Relaxed point defects in KSnPS4 (P21)

Each is one defect in a periodic cell, named by the atoms that it adds and removes. Nearby atoms may have rearranged, and its site needn't be the most stable one. Unless it was free, the lattice is the bulk crystal's, which may come from another functional.

One S vacancy (K8P8S31Sn8, charge +2), loosely relaxed in r2SCAN:
55
Lattice="-3.5461 6.8096 -8.4088 -3.5461 -6.8096 -8.4088 -12.6957 0 0.3182" pbc="T T T"
S -7.939 -0.149 -14.694
P -6.779 -1.791 -14.381
S -14.229 -0.104 -14.39
P -13.086 -1.777 -14.116
Sn -9.808 -1.264 -12.917
Sn -16.191 -1.191 -12.768
S -10.747 1.261 -12.773
S -17.048 1.379 -12.687
S -6.402 -2.012 -12.351
S -12.642 -1.973 -12.09
Sn -7.198 2.047 -12.148
Sn -13.508 1.903 -11.969
P -10.229 1.58 -10.787
P -16.568 1.722 -10.695
S -9.181 3.334 -10.639
S -15.486 3.445 -10.531
S -9.041 -3.662 -10.396
S -15.428 -3.571 -10.199
S -9.007 0.088 -10.22
S -15.374 0.199 -10.111
S -5.676 -4.96 -9.991
S -5.595 1.829 -9.926
S -11.99 -4.983 -9.701
S -11.939 1.673 -9.687
K -5.161 -1.607 -9.163
K -5.433 5.157 -9.131
K -11.297 -1.711 -8.893
K -11.725 5.143 -8.809
K -14.341 2.075 -7.569
K -7.988 -4.991 -7.504
K -8.092 1.811 -7.543
K -14.696 -5.151 -7.386
S -7.787 5.266 -6.735
S -7.688 -1.514 -6.646
S -4.206 3.376 -6.593
S -14.138 5.312 -6.622
S -3.866 -0.131 -6.476
S -4.573 -3.438 -6.387
S -10.577 3.417 -6.288
S -10.485 -3.396 -6.153
S -10.575 -0.097 -5.788
P -9.441 -1.775 -5.634
P -4.127 -1.763 -5.429
S -7.092 1.338 -4.36
Sn -12.713 -1.05 -4.274
S -13.472 1.598 -4.313
Sn -6.472 -1.196 -4.188
S -2.886 -2.083 -3.859
Sn -3.609 2.2 -3.935
S -8.811 -2.061 -3.627
Sn -9.947 2.28 -3.581
P -6.699 1.567 -2.309
P -13.087 1.687 -2.286
S -12.105 -0.072 -1.89
S -5.756 -0.172 -1.804

One S vacancy (K8P8S31Sn8, charge -2), loosely relaxed in r2SCAN:
55
Lattice="-3.5461 6.8096 -8.4088 -3.5461 -6.8096 -8.4088 -12.6957 0 0.3182" pbc="T T T"
S -7.84 -0.193 -14.576
S -14.249 -0.124 -14.525
P -6.742 -1.89 -14.361
P -13.065 -1.745 -14.192
Sn -16.198 -1.293 -12.76
Sn -9.87 -1.259 -12.761
S -17.129 1.258 -12.653
S -10.64 1.361 -12.703
S -6.224 -2.204 -12.383
Sn -7.328 2.348 -12.259
S -12.635 -1.845 -12.142
Sn -13.567 2.203 -12.13
P -10.323 1.598 -10.654
P -16.281 -4.664 -10.617
P -16.709 1.581 -10.636
S -15.55 3.257 -10.475
S -9.168 -3.46 -10.294
S -9.191 3.252 -10.342
S -5.44 -4.86 -9.953
S -15.72 -0.061 -10.025
S -9.39 -0.046 -9.994
S -5.72 1.908 -9.913
S -12.14 1.87 -9.755
S -11.972 -5.063 -9.61
S -14.957 -3.411 -9.526
K -5.145 5.268 -9.19
K -5.448 -1.715 -9.098
K -11.596 5.141 -8.983
K -11.799 -1.789 -8.841
K -14.622 1.874 -7.74
K -7.931 -4.978 -7.58
K -8.041 1.755 -7.469
K -14.639 -5.37 -7.237
S -7.774 -1.503 -6.683
S -7.704 5.321 -6.715
S -4.254 3.361 -6.605
S -14.103 5.151 -6.65
S -4.316 -3.473 -6.411
S -10.515 -3.424 -6.387
S -10.484 3.423 -6.36
S -4.474 -0.212 -6.344
P -3.121 -1.802 -6.025
S -10.675 -0.099 -5.981
P -9.569 -1.778 -5.719
S -13.84 1.177 -4.945
Sn -6.159 -1.105 -4.504
Sn -12.722 -0.932 -4.257
S -7.125 1.409 -4.227
Sn -3.248 1.837 -3.968
S -2.956 -1.949 -3.856
S -9.176 -2.08 -3.704
Sn -9.953 2.335 -3.268
P -6.602 1.646 -2.211
S -11.88 0.201 -1.936
S -5.567 0.029 -1.625

One S vacancy (K8P8S31Sn8, charge -1, atomic moments summing to 0.6 μB), loosely relaxed in r2SCAN:
55
Lattice="-3.5461 6.8096 -8.4088 -3.5461 -6.8096 -8.4088 -12.6957 0 0.3182" pbc="T T T"
S -7.847 -0.171 -14.588
S -14.217 -0.132 -14.501
P -6.714 -1.837 -14.322
P -13.062 -1.773 -14.185
Sn -9.823 -1.221 -12.779
Sn -16.162 -1.213 -12.725
S -10.638 1.372 -12.715
S -17.062 1.328 -12.632
S -6.238 -2.117 -12.327
Sn -7.264 2.381 -12.242
S -12.65 -1.948 -12.137
Sn -13.547 2.217 -12.084
P -10.277 1.605 -10.672
P -16.661 1.607 -10.604
S -15.505 3.273 -10.382
S -9.159 3.27 -10.363
S -9.145 -3.492 -10.321
S -15.277 -3.494 -9.993
S -15.674 -0.034 -9.991
S -9.296 -0.022 -10.041
S -5.601 -4.983 -9.876
S -5.713 1.899 -9.922
S -12.038 -4.999 -9.687
S -12.085 1.85 -9.746
K -5.401 -1.728 -9.067
K -5.251 5.172 -9.138
K -11.636 5.124 -8.961
K -11.664 -1.762 -8.881
K -8.021 -5.04 -7.55
K -14.525 1.839 -7.61
K -8.048 1.73 -7.507
K -14.612 -5.294 -7.392
S -7.781 -1.506 -6.701
S -7.705 5.295 -6.704
S -14.094 5.212 -6.618
S -4.146 -3.381 -6.476
S -4.194 3.354 -6.515
S -10.524 -3.428 -6.366
S -10.496 3.403 -6.375
S -4.394 -0.117 -6.266
P -3.041 -1.703 -5.964
S -10.694 -0.112 -5.991
P -9.567 -1.783 -5.722
S -13.718 1.375 -4.663
Sn -6.17 -1.104 -4.506
Sn -12.82 -1.003 -4.329
S -7.13 1.435 -4.267
Sn -3.386 1.988 -4.016
S -2.938 -1.899 -3.806
S -9.151 -2.058 -3.705
Sn -9.914 2.249 -3.514
P -6.653 1.651 -2.235
P -12.967 1.772 -2.125
S -11.985 -0.013 -1.893
S -5.659 0.011 -1.65

One K vacancy (K7P8S32Sn8, charge -1), relaxed in r2SCAN:
55
Lattice="-3.5461 6.8096 -8.4088 -3.5461 -6.8096 -8.4088 -12.6957 0 0.3182" pbc="T T T"
S -7.906 -0.156 -14.588
S -14.225 -0.126 -14.498
P -6.772 -1.823 -14.305
P -13.1 -1.789 -14.192
Sn -9.817 -1.183 -12.857
Sn -16.204 -1.117 -12.752
S -10.672 1.383 -12.738
S -17.003 1.482 -12.605
S -6.339 -2.036 -12.273
Sn -7.1 2.248 -12.322
S -12.707 -2.014 -12.156
Sn -13.525 2.258 -12.014
P -10.26 1.624 -10.7
P -16.6 1.648 -10.568
S -9.107 -3.566 -10.39
S -15.469 -3.492 -10.391
S -9.079 3.242 -10.427
S -15.442 3.293 -10.228
S -9.36 -0.046 -10.062
S -15.601 0.008 -9.986
S -5.642 -4.958 -9.891
S -5.69 1.894 -9.931
S -12.037 -5.01 -9.754
S -12.053 1.952 -9.747
K -5.267 -1.733 -9.099
K -5.238 5.161 -9.089
K -11.814 -1.8 -8.913
K -11.787 5.255 -8.923
K -8.102 1.721 -7.571
K -8.082 -5.111 -7.544
K -14.475 1.811 -7.386
S -7.73 -1.533 -6.761
S -7.75 5.265 -6.733
S -3.996 -3.458 -6.591
S -14.079 -1.35 -6.598
S -14.167 5.177 -6.587
S -4.271 3.365 -6.458
S -10.508 -3.432 -6.398
S -10.548 3.398 -6.405
S -4.372 -0.158 -6.264
S -10.668 -0.143 -6.117
P -3.144 -1.764 -5.971
P -9.529 -1.795 -5.803
Sn -6.241 -1.186 -4.49
S -7.06 1.382 -4.354
Sn -12.608 -1.154 -4.316
S -13.509 1.371 -4.208
S -2.762 -1.981 -3.925
S -9.119 -1.993 -3.765
Sn -3.639 2.199 -3.74
Sn -9.984 2.215 -3.606
P -6.704 1.589 -2.305
P -13.026 1.627 -2.188
S -5.695 -0.042 -1.709
S -11.98 0.024 -1.621

One Sn vacancy (K8P8S32Sn7, charge -2), loosely relaxed in r2SCAN:
55
Lattice="-3.5461 6.8096 -8.4088 -3.5461 -6.8096 -8.4088 -12.6957 0 0.3182" pbc="T T T"
S -7.865 -0.081 -14.595
S -14.224 -0.24 -14.54
P -6.735 -1.744 -14.327
P -13.015 -1.852 -14.248
Sn -9.768 -1.078 -12.805
S -10.72 1.407 -12.783
Sn -16.1 -1.219 -12.72
S -16.971 1.242 -12.598
S -6.331 -2.011 -12.302
S -12.645 -2.065 -12.203
Sn -13.59 2.193 -12.044
P -10.271 1.684 -10.748
P -16.588 1.494 -10.565
S -9.116 -3.567 -10.506
S -9.171 3.295 -10.437
S -15.518 3.237 -10.327
S -15.355 -0.048 -10.079
S -9.393 -0.025 -10.13
S -15.34 -3.588 -10.026
S -5.7 -4.785 -9.892
S -12.042 -4.948 -9.76
S -5.571 1.548 -9.824
S -12.121 1.872 -9.809
K -5.471 4.786 -9.209
K -5.09 -1.662 -9.068
K -11.864 -1.641 -8.958
K -11.672 5.041 -9
K -8.002 1.577 -7.707
K -8.13 -5.087 -7.601
K -14.485 1.777 -7.449
K -14.614 -5.039 -7.141
S -7.744 -1.672 -6.815
S -7.689 5.311 -6.766
S -14.133 -1.401 -6.568
S -14.101 5.296 -6.589
S -10.596 -3.416 -6.485
S -10.376 3.286 -6.456
S -4.172 3.423 -6.522
S -4.42 -0.005 -6.318
S -4.222 -3.253 -6.199
S -10.608 -0.109 -6.176
P -9.574 -1.809 -5.86
P -3.202 -1.573 -5.834
Sn -6.234 -1.352 -4.574
S -7.226 1.347 -4.354
Sn -12.779 -1.065 -4.2
S -13.312 1.61 -4.119
S -2.682 -1.423 -3.865
S -9.136 -2.054 -3.832
Sn -3.569 2.219 -3.815
Sn -9.896 2.16 -3.681
P -6.722 1.584 -2.348
P -13.028 1.682 -2.045
S -5.722 -0.037 -1.743
S -12.23 -0.053 -1.443

One interstitial S atom (K8P8S33Sn8, charge -2), loosely relaxed in r2SCAN:
57
Lattice="-3.5461 6.8096 -8.4088 -3.5461 -6.8096 -8.4088 -12.6957 0 0.3182" pbc="T T T"
S -7.641 -0.007 -14.614
P -6.616 -1.731 -14.263
S -14.202 -0.185 -14.267
P -13.007 -1.828 -14.188
Sn -9.731 -1.011 -13.031
S -10.639 1.63 -12.784
Sn -16.225 -1.202 -12.477
S -16.97 1.401 -12.396
S -12.357 -2.205 -12.257
S -6.247 -2.023 -12.251
Sn -7.162 2.436 -12.16
Sn -13.41 2.446 -11.788
S -9.112 -3.618 -11.249
P -10.081 1.63 -10.772
S -8.773 0.103 -10.614
P -16.682 1.705 -10.353
S -9.054 3.331 -10.318
S -15.454 -3.425 -10.018
S -15.418 3.266 -10.049
S -11.827 -5.12 -9.85
S -5.638 -5.071 -9.847
S -5.783 2.184 -9.824
S -15.965 0.007 -9.58
S -11.69 1.566 -9.554
K -13.192 -1.238 -9.465
K -5.198 5.299 -9.048
K -5.611 -1.875 -8.935
K -11.331 5.188 -8.776
S -10.418 -2.14 -8.713
K -8.833 -5.018 -7.73
K -8.239 1.415 -7.659
K -14.121 -4.872 -7.248
K -14.345 1.829 -7.197
S -7.844 5.395 -6.954
P -10.096 -1.885 -6.801
S -8.022 -1.976 -6.674
S -4.047 -3.311 -6.541
S -4.116 3.499 -6.506
S -14.046 -1.346 -6.439
S -13.926 5.281 -6.441
S -10.44 3.318 -6.343
S -4.393 -0.036 -6.246
S -10.771 -0.096 -6.053
P -3.21 -1.606 -5.88
S -11.037 -3.418 -5.793
S -7.474 1.014 -4.535
Sn -6.916 -1.703 -4.276
Sn -12.415 -1.239 -4.269
S -13.169 1.499 -4.039
S -2.777 -1.81 -3.853
Sn -3.456 1.875 -3.883
Sn -9.922 2.055 -3.644
S -9.14 -1.978 -3.072
P -6.675 1.5 -2.678
S -5.442 0.045 -2.058
P -12.919 1.671 -1.983
S -11.834 0.117 -1.341

One interstitial K atom (K9P8S32Sn8, charge +1), loosely relaxed in r2SCAN:
57
Lattice="-3.5461 6.8096 -8.4088 -3.5461 -6.8096 -8.4088 -12.6957 0 0.3182" pbc="T T T"
S -7.754 -0.058 -14.638
P -6.684 -1.761 -14.36
S -14.173 -0.194 -14.431
P -13.017 -1.851 -14.21
Sn -9.695 -1.205 -12.974
S -10.622 1.372 -12.723
Sn -16.219 -1.132 -12.63
S -17.041 1.451 -12.541
S -6.273 -2.053 -12.335
S -12.427 -2.134 -12.241
Sn -7.215 2.386 -12.206
Sn -13.434 2.027 -11.943
P -10.079 1.502 -10.71
S -8.966 -3.575 -10.603
P -16.707 1.771 -10.506
S -8.725 0.035 -10.415
S -9.164 3.278 -10.352
S -15.559 -3.493 -10.205
S -15.33 3.234 -10.229
S -5.718 -5.085 -9.973
S -5.769 2.337 -9.958
S -11.948 -4.655 -9.668
S -16.087 0.048 -9.709
K -13.495 -1.367 -9.564
S -11.761 1.373 -9.562
K -5.671 -1.874 -9.073
K -5.297 5.35 -9.091
K -11.634 5.044 -8.804
K -10.437 -1.724 -8.578
K -8.125 -5.156 -7.464
K -7.871 1.822 -7.512
K -14.358 -5.089 -7.366
K -14.438 1.834 -7.353
S -7.732 5.237 -6.851
S -4.125 -3.367 -6.655
S -7.797 -1.704 -6.574
S -4.183 3.465 -6.589
S -14.104 -1.379 -6.547
S -14.006 5.274 -6.541
S -4.499 -0.097 -6.368
S -10.473 3.298 -6.33
S -10.546 -3.563 -5.961
P -3.271 -1.674 -6.03
S -10.576 -0.247 -5.684
P -9.466 -1.936 -5.424
Sn -6.161 -1.191 -4.331
S -7.248 1.302 -4.279
Sn -12.698 -1.22 -4.204
S -13.356 1.408 -4.189
S -2.956 -1.806 -3.97
Sn -3.535 2.136 -3.907
Sn -9.963 2.19 -3.615
S -8.942 -2.24 -3.455
P -6.707 1.659 -2.301
P -13.03 1.604 -2.142
S -11.931 0.029 -1.564
S -5.77 0.015 -1.633

One interstitial P atom (K8P9S32Sn8, charge +5), loosely relaxed in r2SCAN:
57
Lattice="-3.5461 6.8096 -8.4088 -3.5461 -6.8096 -8.4088 -12.6957 0 0.3182" pbc="T T T"
S -14.335 -0.218 -14.709
S -7.926 -0.177 -14.636
P -6.777 -1.843 -14.356
P -13.091 -1.687 -14.156
Sn -16.275 -1.276 -12.878
Sn -9.734 -1.311 -12.897
S -10.648 1.283 -12.89
S -17.085 1.342 -12.764
S -6.306 -1.998 -12.336
Sn -7.177 1.805 -12.158
S -12.722 -1.641 -12.077
Sn -13.38 1.732 -12.049
P -10.164 1.643 -10.904
P -16.592 1.59 -10.789
S -9.103 3.364 -10.689
S -15.245 -3.742 -10.635
S -15.428 3.348 -10.64
S -9.109 -3.479 -10.29
S -8.986 0.121 -10.308
S -15.285 0.2 -10.185
S -5.47 -4.716 -9.966
S -11.935 1.733 -9.851
S -5.536 1.755 -9.944
S -12.13 -4.833 -9.764
K -11.475 -1.514 -9.183
K -5.003 -1.539 -9.076
K -11.764 5.107 -9.07
K -5.561 5.095 -8.932
K -8.08 -5.133 -7.654
K -8.047 1.835 -7.658
K -14.847 -5.32 -7.494
K -14.472 1.838 -7.455
S -14.291 -2.333 -6.763
S -7.853 -1.487 -6.815
S -14.174 5.172 -6.681
S -7.797 5.182 -6.735
S -4.292 3.346 -6.46
S -10.993 -2.677 -6.289
S -4.001 -0.112 -6.22
S -4.62 -3.353 -6.118
P -3.2 -1.916 -5.942
S -10.484 3.28 -5.922
P -12.241 -0.936 -5.845
P -9.343 -1.61 -5.508
S -10.361 0.17 -5.207
Sn -6.117 -1.462 -4.534
S -13.705 1.276 -4.345
S -7.323 1.75 -4.344
S -8.764 -2.412 -3.756
S -2.674 -2.153 -3.835
Sn -3.656 2.263 -3.788
Sn -12.984 -1.626 -3.572
Sn -9.565 2.66 -3.579
P -13.1 1.581 -2.454
P -6.726 1.738 -2.296
S -5.809 0.035 -1.853
S -12.209 -0.172 -1.75

One interstitial P atom (K8P9S32Sn8, charge +4, atomic moments summing to 0.7 μB), loosely relaxed in r2SCAN:
57
Lattice="-3.5461 6.8096 -8.4088 -3.5461 -6.8096 -8.4088 -12.6957 0 0.3182" pbc="T T T"
S -14.33 -0.114 -14.658
S -7.917 -0.177 -14.609
P -6.783 -1.856 -14.345
P -13.14 -1.676 -14.191
Sn -16.246 -1.289 -12.88
Sn -9.794 -1.308 -12.926
S -10.64 1.29 -12.858
S -17.119 1.328 -12.75
S -6.306 -2.043 -12.333
Sn -7.193 1.833 -12.155
S -12.763 -1.681 -12.124
Sn -13.377 1.674 -12.005
P -10.149 1.631 -10.864
P -16.598 1.642 -10.792
S -15.442 3.401 -10.694
S -9.116 3.359 -10.643
S -15.356 -3.673 -10.431
S -9.076 -3.529 -10.325
S -8.966 0.107 -10.29
S -15.272 0.266 -10.171
S -5.619 -4.815 -9.935
S -5.533 1.788 -9.934
S -11.923 1.689 -9.81
S -12.058 -4.868 -9.746
K -11.447 -1.591 -9.255
K -4.986 -1.599 -9.113
K -11.726 5.091 -9.024
K -5.586 5.144 -8.947
K -8.114 -5.083 -7.601
K -8.104 1.855 -7.62
K -14.79 -5.335 -7.466
K -14.432 1.86 -7.424
S -14.25 -2.368 -6.76
S -7.806 -1.544 -6.847
S -7.821 5.237 -6.756
S -14.171 5.171 -6.663
S -4.298 3.353 -6.497
S -10.989 -2.719 -6.308
S -3.955 -0.129 -6.277
S -4.579 -3.38 -6.139
S -10.597 3.398 -6.124
P -3.187 -1.943 -5.959
P -12.221 -0.975 -5.936
P -9.319 -1.619 -5.562
S -10.313 0.174 -5.392
Sn -6.147 -1.252 -4.47
S -13.651 1.321 -4.277
S -7.17 1.575 -4.35
S -2.655 -2.124 -3.852
S -8.771 -2.347 -3.774
Sn -3.689 2.227 -3.786
Sn -12.979 -1.502 -3.608
Sn -9.684 2.54 -3.589
P -13.14 1.637 -2.346
P -6.7 1.674 -2.315
S -5.76 -0.014 -1.792
S -12.22 -0.14 -1.707

One interstitial Sn atom (K8P8S32Sn9, charge +4), loosely relaxed in r2SCAN:
57
Lattice="-3.5461 6.8096 -8.4088 -3.5461 -6.8096 -8.4088 -12.6957 0 0.3182" pbc="T T T"
S -7.893 0.104 -14.682
P -6.801 -1.58 -14.345
S -14.162 -0.04 -14.223
P -13.084 -1.769 -14.055
Sn -9.82 -1.533 -13.076
Sn -16.146 -1.282 -12.779
S -17.205 1.386 -12.706
S -10.568 1.707 -12.678
Sn -8.494 3.363 -12.545
S -6.461 -1.557 -12.237
S -12.472 -2.08 -12.101
Sn -6.96 0.949 -12.043
Sn -13.474 2.183 -11.932
P -16.559 1.608 -10.718
S -9.122 -3.505 -10.567
P -10.252 1.62 -10.597
S -15.61 3.358 -10.421
S -15.462 -3.471 -10.301
S -15.296 0.103 -10.31
S -8.978 0.075 -10.263
S -9.284 3.37 -10.084
S -5.634 -5.001 -9.871
S -5.609 1.515 -9.924
S -11.922 -5.13 -9.749
S -11.966 1.473 -9.593
K -5.1 -1.687 -9.175
K -5.274 5.203 -9.167
K -11.519 -1.772 -8.893
K -11.627 5.282 -8.817
K -8.24 -5.086 -7.574
K -14.386 -5.061 -7.506
K -8.221 1.78 -7.496
K -14.673 1.929 -7.449
S -7.804 -1.539 -6.76
S -7.856 5.204 -6.81
S -14.205 -1.317 -6.724
S -4.131 -3.345 -6.623
S -14.219 5.216 -6.644
S -4.412 3.624 -6.293
S -4.477 -0.061 -6.198
S -10.725 3.504 -6.168
S -10.595 -3.374 -6.1
P -3.18 -1.627 -5.987
S -10.68 -0.073 -6.04
P -9.554 -1.721 -5.659
Sn -6.475 -1.036 -4.617
S -7.157 1.424 -4.477
Sn -12.639 -1.047 -4.376
S -13.521 1.531 -4.235
S -2.815 -1.928 -3.963
S -8.951 -1.799 -3.672
Sn -3.646 1.804 -3.619
Sn -10.044 2.164 -3.604
P -6.688 1.641 -2.427
P -13.035 1.672 -2.217
S -5.485 0.021 -2.087
S -11.937 0.055 -1.747

One interstitial Sn atom (K8P8S32Sn9, charge +2), loosely relaxed in r2SCAN:
57
Lattice="-3.5461 6.8096 -8.4088 -3.5461 -6.8096 -8.4088 -12.6957 0 0.3182" pbc="T T T"
S -7.945 0.018 -14.792
P -6.839 -1.634 -14.426
S -14.212 -0.06 -14.22
P -13.13 -1.782 -14.029
Sn -9.896 -1.413 -12.951
Sn -16.168 -1.236 -12.693
S -10.87 1.254 -12.646
S -17.112 1.369 -12.57
S -6.488 -1.709 -12.313
S -12.548 -2.083 -12.056
Sn -6.96 0.896 -11.964
Sn -13.481 2.226 -11.941
P -10.306 1.543 -10.643
P -16.553 1.595 -10.552
S -9.122 -3.469 -10.436
S -9.276 3.277 -10.362
S -15.419 -3.489 -10.257
S -15.631 3.343 -10.228
S -15.37 0.043 -10.114
S -9.108 -0.023 -10.14
S -5.675 -4.895 -9.86
S -5.647 1.559 -9.812
S -11.927 -5.126 -9.723
S -12.009 1.62 -9.565
K -5.301 -1.622 -9.262
K -5.423 5.138 -9.247
K -11.519 5.177 -8.899
K -11.606 -1.73 -8.85
K -8.173 -5.097 -7.569
K -8.32 1.81 -7.518
K -14.268 -5.135 -7.414
K -14.55 2.001 -7.395
S -3.871 -3.14 -7.073
S -7.806 -1.468 -6.822
S -7.886 5.213 -6.753
S -13.969 -1.086 -6.641
S -14.169 5.267 -6.599
S -4.366 3.543 -6.435
S -4.333 0.073 -6.333
S -10.515 -3.411 -6.208
P -3.075 -1.54 -6.143
S -10.735 3.467 -6.148
S -10.663 -0.106 -5.971
P -9.504 -1.76 -5.685
Sn -6.348 -0.881 -4.688
Sn -5.021 -3.593 -4.583
S -7.099 1.592 -4.434
Sn -12.613 -1.08 -4.312
S -2.872 -2.015 -4.137
S -13.489 1.471 -4.136
S -8.927 -1.947 -3.705
Sn -3.63 2.062 -3.681
Sn -10.031 2.163 -3.546
P -6.656 1.67 -2.375
P -13.032 1.669 -2.112
S -5.478 0.064 -2.014
S -12.021 0.044 -1.529

One interstitial Sn atom (K8P8S32Sn9, charge +3, atomic moments summing to 0.7 μB), loosely relaxed in r2SCAN:
57
Lattice="-3.5461 6.8096 -8.4088 -3.5461 -6.8096 -8.4088 -12.6957 0 0.3182" pbc="T T T"
S -7.888 0.056 -14.713
P -6.802 -1.622 -14.359
S -14.164 -0.041 -14.249
P -13.087 -1.766 -14.066
Sn -9.834 -1.479 -13.03
Sn -16.145 -1.259 -12.76
S -17.161 1.38 -12.673
S -10.639 1.559 -12.642
Sn -8.489 3.348 -12.59
S -6.44 -1.638 -12.259
S -12.5 -2.063 -12.099
Sn -6.955 0.904 -12.011
Sn -13.455 2.197 -11.944
P -16.547 1.604 -10.677
P -10.292 1.582 -10.571
S -9.108 -3.483 -10.537
S -15.622 3.358 -10.364
S -15.456 -3.473 -10.287
S -15.299 0.085 -10.271
S -9.042 0.031 -10.18
S -9.348 3.339 -10.078
S -5.642 -4.996 -9.873
S -5.595 1.505 -9.885
S -11.936 -5.083 -9.748
S -12.034 1.472 -9.587
K -5.129 -1.679 -9.207
K -5.289 5.177 -9.178
K -11.547 -1.759 -8.89
K -11.637 5.289 -8.844
K -8.204 -5.074 -7.563
K -14.368 -5.089 -7.483
K -8.218 1.779 -7.495
K -14.664 1.936 -7.448
S -7.813 -1.53 -6.794
S -7.841 5.217 -6.793
S -4.049 -3.29 -6.737
S -14.14 -1.24 -6.71
S -14.2 5.199 -6.638
S -4.454 -0.019 -6.278
S -4.401 3.58 -6.314
S -10.583 -3.381 -6.164
S -10.705 3.498 -6.188
S -10.675 -0.073 -6.056
P -3.16 -1.587 -6.033
P -9.556 -1.728 -5.691
Sn -6.467 -1.001 -4.642
S -7.139 1.493 -4.456
Sn -12.641 -1.064 -4.376
S -13.506 1.522 -4.217
S -2.81 -1.844 -4.006
S -8.988 -1.837 -3.697
Sn -3.644 1.82 -3.643
Sn -10.035 2.175 -3.601
P -6.677 1.668 -2.403
P -13.03 1.668 -2.196
S -5.508 0.05 -2.018
S -11.945 0.054 -1.703

One interstitial Sn atom (K8P8S32Sn9, charge +1, atomic moments summing to 0.6 μB), relaxed in r2SCAN:
57
Lattice="-3.5461 6.8096 -8.4088 -3.5461 -6.8096 -8.4088 -12.6957 0 0.3182" pbc="T T T"
S -7.825 -0.061 -14.578
S -14.249 -0.067 -14.472
P -6.768 -1.794 -14.375
P -13.142 -1.737 -14.165
Sn -9.977 -1.443 -12.813
Sn -16.17 -1.257 -12.733
S -17.195 1.328 -12.582
S -10.722 1.304 -12.62
S -6.287 -2.092 -12.343
S -12.695 -1.912 -12.121
Sn -7.021 0.819 -11.969
Sn -13.522 2.21 -12.014
P -16.613 1.604 -10.561
P -10.364 1.567 -10.559
S -15.572 3.317 -10.361
S -8.971 -3.489 -10.304
S -15.39 -3.479 -10.245
S -9.334 3.286 -10.202
S -15.496 0.008 -10.102
S -9.31 -0.036 -9.958
S -5.641 -4.897 -9.906
S -5.637 1.747 -9.789
S -11.961 -4.885 -9.727
S -12.17 1.704 -9.648
K -5.351 -1.608 -9.206
K -5.389 5.142 -9.246
K -11.694 5.185 -8.968
K -11.734 -1.688 -8.848
K -8.107 -5.099 -7.522
K -8.169 1.76 -7.479
K -14.584 1.945 -7.463
K -14.242 -5.206 -7.421
S -3.824 -3.233 -7.004
S -7.773 -1.539 -6.801
S -13.994 -1.089 -6.663
S -7.792 5.243 -6.721
S -14.134 5.178 -6.634
S -4.35 3.486 -6.544
S -4.407 -0.005 -6.445
S -10.546 -3.405 -6.32
S -10.639 3.454 -6.286
P -3.1 -1.547 -6.157
S -10.613 -0.097 -5.991
P -9.516 -1.791 -5.738
Sn -6.34 -0.888 -4.626
Sn -4.916 -3.549 -4.421
S -7.044 1.806 -4.353
Sn -12.607 -1.065 -4.342
S -13.407 1.491 -4.174
S -2.851 -1.825 -4.12
S -9.004 -2.041 -3.739
Sn -3.585 2.113 -3.722
Sn -9.924 2.257 -3.578
P -6.633 1.746 -2.304
P -12.986 1.678 -2.142
S -5.672 0.046 -1.83
S -12.001 0.037 -1.555

S in place of one K atom (K7P8S33Sn8, charge +1), loosely relaxed in r2SCAN:
56
Lattice="-3.5461 6.8096 -8.4088 -3.5461 -6.8096 -8.4088 -12.6957 0 0.3182" pbc="T T T"
S -7.828 0.095 -15.083
P -6.627 -1.622 -14.465
S -14.12 -0.068 -14.33
P -13.027 -1.767 -14.131
Sn -16.117 -1.091 -12.699
S -10.761 1.413 -12.674
Sn -9.96 -1.229 -12.642
S -16.977 1.467 -12.573
S -6.407 -1.769 -12.421
S -12.485 -2.022 -12.095
Sn -7.17 2.002 -12.048
Sn -13.536 2.283 -11.938
P -10.321 1.609 -10.658
S -9.051 -3.503 -10.576
P -16.578 1.634 -10.554
S -9.012 3.144 -10.354
S -15.362 -3.496 -10.32
S -15.515 3.314 -10.16
S -9.43 -0.118 -10.09
S -5.665 -4.802 -10.036
S -15.581 0.007 -9.934
S -5.716 1.821 -9.893
S -11.876 -5.025 -9.727
S -12.031 2.001 -9.63
K -5.461 -1.562 -9.262
K -5.496 5.211 -9.318
K -11.552 5.29 -8.857
K -11.826 -1.838 -8.818
K -8.139 -5.079 -7.525
K -8.234 1.7 -7.475
K -14.552 1.787 -7.352
S -15.824 -5.148 -7.102
S -4.178 -3.465 -6.866
S -7.744 5.201 -6.752
S -7.735 -1.604 -6.693
S -14.042 -1.519 -6.556
S -4.316 3.749 -6.648
S -14.003 5.325 -6.643
S -10.552 -3.432 -6.258
S -4.409 -0.405 -6.247
S -10.601 3.453 -6.191
S -10.653 -0.136 -6.057
P -3.06 -1.865 -5.927
P -9.528 -1.802 -5.725
Sn -6.317 -1.292 -4.368
S -7.033 1.296 -4.398
S -13.372 1.445 -4.254
Sn -12.48 -1.121 -4.222
S -2.796 -2.253 -3.945
Sn -3.579 2.358 -3.849
S -9.148 -1.942 -3.673
Sn -9.913 2.157 -3.543
P -6.611 1.583 -2.382
P -12.989 1.688 -2.229
S -5.505 0.016 -1.779
S -12.052 0.017 -1.627
